Relaxed surfaces of Ca3Ga2O6 (R-3m)

Miller indices refer to the conventional cell with roughly a = 10.9 Å, c = 13.4 Å. A slab's termination, or an adsorbate's site, needn't be the most stable one. Unless it was free, the lattice is the bulk crystal's, which may come from another functional.

A (10-11) slab (18 Ca, 12 Ga and 36 O atoms), relaxed in r2SCAN+rVV10 with the first 26 atoms held:
66
Lattice="7.8073 0 0 0.0906 7.8068 0 0 0 30.6324" pbc="T T F"
Ga 2.213 1.946 13.192
Ga 5.927 5.616 13.192
Ga 5.775 2.056 13.304
Ca 1.974 5.901 13.481
O 3.994 1.69 13.555
O 6.161 3.832 13.555
O 1.663 0.334 13.73
O 1.732 3.615 13.699
O 4.263 6.117 13.699
O 7.544 6.147 13.73
O 6.325 1.499 14.909
Ca 0.136 3.812 15.316
Ca 4.039 3.812 15.316
Ca 0.181 7.715 15.316
Ca 4.085 7.715 15.316
O 1.754 6.124 15.723
O 0.535 1.476 16.902
O 3.816 1.507 16.934
O 6.347 4.008 16.934
O 6.416 7.289 16.902
O 1.918 3.791 17.077
O 4.085 5.933 17.077
Ca 6.105 1.722 17.152
Ga 2.304 5.567 17.328
Ga 2.152 2.008 17.44
Ga 5.866 5.678 17.44
Ca 0.499 7.393 7.603
O 1.97 5.906 7.915
O 0.604 1.417 8.726
Ca 3.947 3.905 8.738
O 6.474 7.219 8.726
O 3.81 1.744 9.344
O 6.11 4.018 9.344
Ca 6.18 1.647 9.376
Ga 1.999 2.033 9.672
Ga 2.168 5.705 9.672
Ga 5.842 5.831 9.672
O 1.885 3.866 9.929
O 4.01 5.967 9.929
Ca 3.732 0.034 11.337
Ca 7.821 4.076 11.337
O 1.603 6.277 11.265
O 1.818 1.472 11.416
O 6.405 6.006 11.416
O 6.282 1.543 11.628
Ca 0.141 7.755 11.919
Ca 0.195 7.701 18.731
O 1.8 6.077 19.017
O 1.671 1.596 19.217
Ca 0.265 3.567 19.175
O 6.282 6.155 19.217
Ca 4.328 7.583 19.175
O 6.428 1.396 19.338
O 3.998 1.527 20.637
O 6.325 3.826 20.637
Ga 5.694 2.138 20.821
Ga 2.198 1.828 20.981
Ga 6.045 5.63 20.981
O 1.494 3.496 21.302
Ca 1.9 5.976 21.335
O 4.385 6.354 21.302
O 2.054 0.381 22.091
O 7.493 5.757 22.091
Ca 4.265 0.341 22.603
O 6.017 1.811 22.598
Ca 7.508 3.546 22.603

A (10-14) slab (36 Ca, 24 Ga and 72 O atoms), relaxed in r2SCAN+rVV10 with the first 46 atoms held:
132
Lattice="11.105 0 0 0 13.5748 0 0 0 27.6446" pbc="T T F"
O 3.774 6.529 11.773
O 7.332 6.529 11.773
Ca 5.553 0.927 12.056
Ga 0 0.758 12.154
Ca 0 4.386 12.244
Ca 5.553 4.386 12.244
O 3.047 11.173 12.244
Ca 5.553 11.173 12.244
O 8.058 11.173 12.244
Ga 0 8.014 12.335
Ca 5.553 7.845 12.432
O 3.774 2.243 12.715
O 7.332 2.243 12.715
O 1.524 8.681 13.11
O 9.582 8.681 13.11
O 0 6.451 13.198
O 4.135 9.132 13.641
O 6.97 9.132 13.641
Ga 2.611 10.062 13.638
Ga 8.494 10.062 13.638
O 5.553 12.907 13.726
Ca 2.776 6.631 13.822
Ca 8.329 6.631 13.822
Ca 2.776 13.419 13.822
Ca 8.329 13.419 13.822
O 0 0.355 13.918
Ga 2.942 3.2 14.007
Ga 8.163 3.2 14.007
O 1.418 4.131 14.004
O 9.687 4.131 14.004
O 5.553 6.812 14.447
O 4.029 4.581 14.534
O 7.076 4.581 14.534
O 1.779 11.019 14.93
O 9.326 11.019 14.93
Ca 0 5.417 15.213
Ga 5.553 5.249 15.31
Ca 0 2.089 15.4
O 2.505 2.089 15.4
O 8.6 2.089 15.4
Ca 0 8.876 15.4
Ca 5.553 8.876 15.4
Ga 5.553 12.504 15.491
Ca 0 12.335 15.588
O 1.779 6.733 15.871
O 9.326 6.733 15.871
O 9.43 8.893 7.462
O 1.2 8.548 7.555
O 10.803 4.912 7.727
O 4.565 8.76 7.691
Ca 8.113 10.725 7.801
Ca 8.932 4.088 7.854
Ga 2.882 8.339 7.922
Ga 8.31 7.747 8.149
O 6.07 11.209 8.235
O 7.907 6.089 8.593
O 9.425 2.088 8.7
O 1.401 1.369 8.882
Ca 0.389 6.605 8.864
Ca 0.061 9.899 8.912
O 5.039 1.744 9.047
Ga 5.547 9.62 8.968
Ca 5.427 13.145 9.016
Ca 10.687 0.333 9.096
O 7.318 8.914 9.145
Ca 0.377 3.337 9.157
Ga 5.349 3.396 9.403
O 2.696 7.245 9.391
O 9.41 11.65 9.358
O 1.906 10.789 9.764
O 6.814 3.977 10.259
O 4.012 4.177 10.269
Ca 2.829 1.641 10.425
O 1.278 5.049 10.396
Ga 7.969 5.499 10.399
Ga 2.941 5.702 10.41
O 9.473 4.556 10.509
O 10.62 8.296 10.545
O 5.119 9.488 10.742
O 4.018 13.195 10.687
Ca 8.715 2.366 10.787
Ga 2.494 12.155 10.798
Ga 8.462 12.328 10.807
O 6.824 13.108 10.751
Ca 2.927 9.007 11
Ca 8.39 8.843 11.124
O 11.042 2.346 11.34
O 9.462 0.124 11.533
O 1.571 13.52 11.668
O 7.123 13.317 15.977
O 3.909 13.138 16.111
O 5.49 10.916 16.305
Ca 2.837 4.42 16.521
Ca 8.479 4.255 16.645
Ga 2.909 0.934 16.838
Ga 8.046 1.107 16.847
O 1.272 0.155 16.893
O 10.671 3.774 16.902
Ca 3.163 10.896 16.857
O 9.571 0.068 16.958
O 5.068 4.966 17.1
O 3.921 8.707 17.135
Ga 8.494 7.56 17.235
Ga 2.416 7.763 17.245
O 6.831 8.213 17.249
Ca 8.382 11.621 17.219
O 9.564 9.085 17.376
O 1.262 9.285 17.385
O 7.458 2.473 17.881
Ga 10.901 9.867 18.242
O 3.858 1.612 18.287
O 8.249 6.017 18.253
O 1.766 4.349 18.5
Ca 5.929 9.926 18.488
Ca 5.134 12.929 18.548
Ca 10.98 0.117 18.629
O 10.592 11.518 18.598
Ca 5.613 3.363 18.732
Ga 11.1 3.643 18.676
Ca 5.942 6.657 18.78
O 6.953 11.894 18.763
O 3.873 11.175 18.944
O 2.354 7.174 19.052
O 0.518 2.053 19.41
Ga 2.757 5.515 19.496
Ga 8.435 4.924 19.722
Ca 2.561 2.538 19.843
Ca 3.38 9.175 19.791
O 5.25 8.35 19.917
O 10.117 4.502 19.954
O 6.752 4.715 20.09
O 3.878 4.369 20.183

A (10-11) slab (18 Ca, 12 Ga and 36 O atoms), relaxed in r2SCAN+rVV10 with the first 25 atoms held:
66
Lattice="7.8073 0 0 0.0906 7.8068 0 0 0 29.0686" pbc="T T F"
Ga 2.304 5.567 11.646
Ga 2.152 2.008 11.758
Ga 5.866 5.678 11.758
O 1.823 6.054 13.322
O 1.918 1.624 13.537
Ca 0.181 3.766 13.537
O 6.252 5.908 13.537
Ca 0.226 7.669 13.537
Ca 4.13 7.669 13.537
O 6.347 1.478 13.752
Ga 2.304 1.854 15.316
Ga 6.017 5.524 15.316
Ga 5.866 1.964 15.428
Ca 2.065 5.81 15.605
O 4.085 1.599 15.679
O 6.252 3.741 15.679
O 1.823 3.524 15.823
O 4.353 6.025 15.823
O 1.754 0.243 15.854
O 7.635 6.056 15.854
O 6.416 1.408 17.033
Ca 0.226 3.72 17.44
Ca 4.13 3.72 17.44
Ca 0.272 7.624 17.44
Ca 4.175 7.624 17.44
Ca 1.802 6.076 7.534
O 1.489 0.487 7.634
O 7.393 6.323 7.634
Ga 2.136 2.071 7.784
Ga 5.802 5.695 7.784
Ga 5.487 2.348 7.937
O 1.684 3.774 7.985
O 4.104 6.167 7.985
O 3.769 2.045 8.588
O 5.81 4.062 8.588
O 6.36 1.464 9.189
Ca 3.561 4.296 9.463
Ca 0.182 7.714 9.496
Ca 0.124 3.635 9.764
Ca 4.262 7.725 9.764
O 1.786 6.092 9.927
O 0.583 1.536 10.992
O 6.355 7.241 10.992
O 2.058 3.774 11.272
O 4.1 5.793 11.272
Ca 6.052 1.776 11.521
O 3.789 1.169 11.572
O 6.685 4.031 11.572
O 1.843 6.034 17.807
O 2.24 3.616 18.922
O 4.256 5.609 18.922
O 3.901 1.317 19.121
O 0.631 1.359 19.107
O 6.535 3.922 19.121
O 6.532 7.192 19.107
Ca 6.169 1.658 19.214
Ga 2.453 5.417 19.402
Ga 2.243 1.944 19.709
Ga 5.927 5.587 19.709
O 1.831 6.046 20.946
Ca 0.247 7.649 21.029
Ca 4.239 0.467 21.341
Ca 7.382 3.574 21.341
O 2.198 1.424 21.466
O 6.263 1.563 21.454
O 6.448 5.626 21.466

A (10-10) slab (36 Ca, 24 Ga and 72 O atoms), relaxed in r2SCAN+rVV10 with the first 41 atoms held:
132
Lattice="11.105 0 0 0 13.3648 0 0 0 27.843" pbc="T T F"
O 0 4.196 11.951
O 3.774 13.106 12.076
O 7.332 13.106 12.076
O 4.135 7.332 12.284
O 6.97 7.332 12.284
O 1.524 6.682 12.536
O 9.582 6.682 12.536
Ga 0 5.731 12.912
Ca 0 2.227 13.103
O 2.505 2.227 13.103
O 8.6 2.227 13.103
Ca 5.553 5.768 13.103
Ca 0 8.91 13.103
Ca 5.553 8.91 13.103
Ca 5.553 12.052 13.103
Ga 0 12.089 13.294
O 1.524 11.137 13.67
O 9.582 11.137 13.67
O 4.135 10.488 13.921
O 6.97 10.488 13.921
O 3.774 4.713 14.13
O 7.332 4.713 14.13
O 0 0.258 14.254
Ga 2.942 3.179 14.61
Ga 8.163 3.179 14.61
Ca 2.776 0 14.706
Ca 8.329 0 14.706
O 0 6.033 14.671
Ca 2.776 6.682 14.706
Ca 8.329 6.682 14.706
O 5.553 7.332 14.74
Ga 2.611 10.186 14.801
Ga 8.494 10.186 14.801
O 5.553 13.106 15.157
O 1.779 8.651 15.281
O 9.326 8.651 15.281
O 1.418 2.877 15.49
O 9.687 2.877 15.49
O 4.029 2.227 15.742
O 7.076 2.227 15.742
Ga 5.553 1.276 16.117
O 7.551 0.23 7.836
O 3.41 0.372 7.79
Ca 7.034 8.238 7.912
O 6.432 6.146 8.016
O 11.051 1.811 8.254
Ca 2.392 2.377 8.334
O 6.925 10.606 8.266
Ga 8.051 12.01 8.406
Ga 2.838 12.246 8.441
Ca 8.79 2.012 8.541
O 0.836 7.928 8.501
Ca 5.504 0.806 8.581
O 4.687 2.823 8.649
O 1.387 11.312 8.782
O 5.071 8.716 8.919
Ca 2.797 9.135 8.879
Ga 1.488 6.361 8.969
Ga 7.661 5.505 9.139
O 1.576 4.618 9.211
O 8.921 4.255 9.437
O 3.997 11.249 9.432
O 9.426 11.666 9.448
Ga 5.609 10.341 9.597
Ca 0.025 0.043 9.735
O 8.185 7.276 9.656
Ca 10.971 3.324 9.848
O 3.039 6.895 9.83
Ca 10.945 9.944 9.8
O 6.944 1.994 10.187
Ga 5.593 3.298 10.151
Ca 5.321 6.884 10.152
O 1.884 1.778 10.464
O 9.69 1.514 10.721
O 6.445 4.896 10.666
O 1.771 9.255 11.107
O 6.141 10.424 11.298
Ga 8.514 7.734 11.41
Ga 8.053 1.28 11.527
O 4.369 3.016 11.477
Ga 2.591 7.68 11.472
O 9.586 9.221 11.463
O 0.266 11.99 11.493
Ga 3.304 1.455 11.627
Ca 2.481 4.255 11.57
Ca 8.326 11.126 11.633
Ca 2.492 11.352 11.558
Ca 8.466 4.433 11.82
Ca 5.506 10.943 15.87
O 3.118 11.489 16.091
Ca 0 7.577 16.175
Ca 11.083 1.26 16.316
Ca 0.101 4.513 16.332
Ca 5.172 4.37 16.549
Ga 5.529 7.57 16.542
O 7.971 10.741 16.553
O 1.68 6.202 16.782
O 8.922 0.132 16.858
O 7.245 7.055 16.885
O 4.237 6.432 17.115
O 9.696 6 17.162
O 5.08 9.214 17.373
O 1.708 0.129 17.599
Ca 8.189 2.314 17.621
Ca 2.78 8.265 17.733
Ca 8.541 8.659 17.718
Ga 2.775 12.011 17.814
Ga 8.501 12.013 17.82
O 5.803 1.459 17.904
Ga 8.099 5.877 18.112
O 10.801 8.676 18.144
O 7.091 4.345 18.211
Ga 2.595 5.514 18.266
O 3.744 4.071 18.405
O 10.32 2.01 18.544
Ga 0.219 10.309 18.473
O 1.976 10.496 18.592
Ca 3.462 1.814 18.713
O 10.169 11.631 18.719
O 0.782 4.596 18.756
O 4.263 12.242 18.841
Ca 5.463 10.45 19.145
O 7.217 11.76 19.096
Ca 10.927 6.619 19.192
Ca 0.279 0.151 19.322
Ga 0.551 2.967 19.322
O 2.221 6.942 19.379
O 8.607 7.044 19.434
Ca 5.888 0.239 19.672
Ca 5.483 3.944 19.822
O 1.582 1.779 20.103
O 4.974 2.026 20.432

A (21-31) slab (27 Ca, 18 Ga and 54 O atoms), relaxed in r2SCAN+rVV10 with the first 36 atoms held:
99
Lattice="7.8073 0 0 -0.2717 17.3743 0 0 0 25.5974" pbc="T T F"
O 3.632 16.574 11.018
O 1.392 11.638 11.072
Ga 1.881 7.57 11.197
Ca 5.833 7.955 11.326
O 5.98 3.286 11.36
O 3.545 8.245 11.424
O 0.263 8.287 11.438
Ga 5.413 16.36 11.406
Ga 1.851 16.509 11.456
O 1.551 3.252 11.618
O 1.37 14.789 11.754
O 5.799 14.66 11.98
Ca 3.858 1.713 12.151
Ca 7.762 1.713 12.151
Ca 3.722 10.4 12.151
Ca 7.626 10.4 12.151
O 1.646 6.14 12.322
O 6.075 6.01 12.548
O 6.166 0.173 12.684
Ga 5.594 4.291 12.846
O 1.737 0.139 12.942
Ga 2.032 4.44 12.896
O 7.182 12.513 12.864
O 3.9 12.555 12.878
Ca 1.612 12.845 12.976
Ga 5.564 13.229 13.105
O 6.053 9.161 13.23
O 3.813 4.226 13.284
O 1.392 10.732 13.759
Ca 3.768 6.913 13.905
Ca 7.671 6.913 13.905
Ca 7.536 15.6 13.905
O 6.144 3.093 14.05
O 3.722 9.599 14.525
O 1.482 4.664 14.58
Ga 1.971 0.596 14.704
O 0.124 15.325 7.534
O 3.428 15.314 7.704
O 3.873 6.57 7.815
O 5.46 9.848 7.879
Ca 5.704 14.633 7.912
Ga 1.755 14.699 7.879
O 5.553 4.06 8.324
O 1.499 10.133 8.264
Ga 5.375 5.788 8.45
Ga 2.334 5.96 8.525
Ca 3.463 9 8.503
Ca 7.494 17.278 8.677
O 1.372 4.568 8.865
Ca 7.51 8.924 8.908
O 1.773 13.33 9.039
Ca 3.655 17.211 8.97
Ga 5.432 11.143 9.158
O 1.723 7.45 9.291
O 5.757 12.981 9.288
O 7.355 1.921 9.444
O 6.491 6.765 9.397
Ga 1.914 11.476 9.351
Ca 1.83 2.523 9.543
O 5.782 16.253 9.53
Ga 5.721 2.749 9.598
O 4.075 1.931 9.717
O 1.732 0.083 9.878
O 3.697 11.223 9.861
O 6.22 10.135 10.458
Ca 7.708 5.166 10.65
Ca 3.711 13.55 10.623
Ca 7.576 13.47 10.701
O 3.57 1.381 14.529
O 6.024 14.029 14.72
Ca 5.839 1.001 14.912
Ga 5.515 9.483 14.91
Ga 1.946 9.606 15.035
O 1.462 16.144 15.152
O 0.319 1.058 15.29
O 1.361 7.886 15.332
O 1.736 13.481 15.262
Ca 3.798 3.371 15.695
O 6.111 7.827 15.663
Ca 3.334 12.027 15.798
O 4.067 5.819 15.91
Ca -0.176 12.507 15.878
Ca 7.703 3.195 16.085
O 6.217 10.653 16.089
Ga 2.388 14.957 16.289
Ga 5.73 6.172 16.361
Ga 5.575 14.763 16.413
O 5.549 16.603 16.38
Ca 1.776 5.566 16.576
O 1.564 10.58 16.578
O 3.95 13.988 16.71
O 5.422 2.162 16.785
O 7.265 5.481 16.771
Ca -0.099 9.133 16.857
O 1.976 3.475 17.004
O 7.233 14.437 17.112
Ca 0.097 16.637 17.089
Ca 4.255 0.433 17.496
O 2.293 16.276 17.598
